Relaxed structures: Fm-3m TbAs(100) on Fm-3m Cu(100)

2 cells of TbAs(100) on 5 of Cu(100), with [010] along [01-3]; the film is strained by −3.1% and −3.1% in the plane and +0.9% along its normal. The learned potential PET-MAD placed the film on the substrate, for up to three pairs of terminations. DFT then relaxed up to 6 Å on each side of the interface, with the rest of the substrate held and the rest of the film rigid, and the same atoms of each slab alone.

The interface (8 As, 35 Cu and 8 Tb atoms), relaxed in r2SCAN+rVV10:
51
Lattice="2.5239 5.0479 0 -5.0479 2.5239 0 0 0 35.84" pbc="T T F"
Cu -2.524 2.523 7.062
Cu 0 2.523 7.062
Cu -2.524 5.047 7.062
Cu 0 5.047 7.062
Cu -2.524 7.57 7.062
Cu -1.263 1.261 8.78
Cu -3.787 3.784 8.78
Cu -1.263 3.784 8.78
Cu 1.261 3.784 8.78
Cu -1.263 6.308 8.78
Cu 0.001 0.001 10.558
Cu -2.523 2.525 10.558
Cu 0.001 2.525 10.558
Cu -2.523 5.049 10.558
Cu 0.001 5.049 10.558
Cu -1.262 1.262 12.312
Cu -3.786 3.786 12.312
Cu -1.262 3.786 12.312
Cu 1.262 3.786 12.312
Cu -1.262 6.31 12.312
Cu -2.524 2.524 14.103
Cu 0.003 2.535 14.096
Cu 0.011 5.045 14.096
Cu -2.535 5.051 14.096
Cu -2.527 7.561 14.096
Cu -1.24 1.212 15.858
Cu -3.808 3.835 15.858
Cu -1.212 3.808 15.858
Cu -1.312 6.288 15.858
Cu 1.262 3.786 15.997
Cu -2.524 2.524 17.37
Cu -4.996 2.531 17.733
Cu -0.052 2.516 17.732
Cu -2.517 4.995 17.733
Cu -0.008 5.1 17.732
As -0.001 1.262 19.929
As -1.263 5.048 19.929
Tb -2.525 2.524 20.082
Tb 1.261 3.786 20.158
Tb -0.001 1.262 22.944
Tb -1.263 5.048 22.944
As -2.525 2.524 22.95
As 1.261 3.786 22.977
As -0.002 1.262 25.849
As -1.263 5.048 25.849
Tb -2.525 2.524 25.88
Tb 1.261 3.786 25.88
Tb -0.002 1.263 28.694
Tb -1.264 5.049 28.694
As -2.525 2.525 28.855
As 1.261 3.787 28.855

The strained slab of Fm-3m TbAs(100) alone (8 As and 8 Tb atoms), relaxed in r2SCAN+rVV10:
16
Lattice="2.5239 5.0479 0 -5.0479 2.5239 0 0 0 22.4" pbc="T T F"
As -0.001 1.262 6.75
As -1.263 5.048 6.75
Tb -2.526 2.525 6.916
Tb 1.26 3.787 6.916
Tb -0.001 1.261 9.723
Tb -1.264 5.047 9.723
As -2.526 2.523 9.764
As 1.26 3.785 9.764
As -0.001 1.259 12.644
As -1.263 5.045 12.644
Tb -2.524 2.521 12.675
Tb 1.262 3.783 12.675
Tb -0.001 1.261 15.489
Tb -1.264 5.047 15.489
As -2.524 2.522 15.65
As 1.262 3.784 15.65
